Relaxed crystal structures

NdAu2Ge2 (I4/mmm), relaxed in r2SCAN:
{"group": "I4/mmm", "cell": {"a": 4.401, "c": 10.515}, "sites": [["Nd", "2a", 0, 0, 0], ["Au", "4d", 0, 0.5, 0.25], ["Ge", "4e", 0, 0, 0.3841]]}

CaRh2Ge2 (I4/mmm), relaxed in LDA:
{"group": "I4/mmm", "cell": {"a": 4.079, "c": 10.251}, "sites": [["Ca", "2a", 0, 0, 0], ["Rh", "4d", 0, 0.5, 0.25], ["Ge", "4e", 0, 0, 0.375]]}
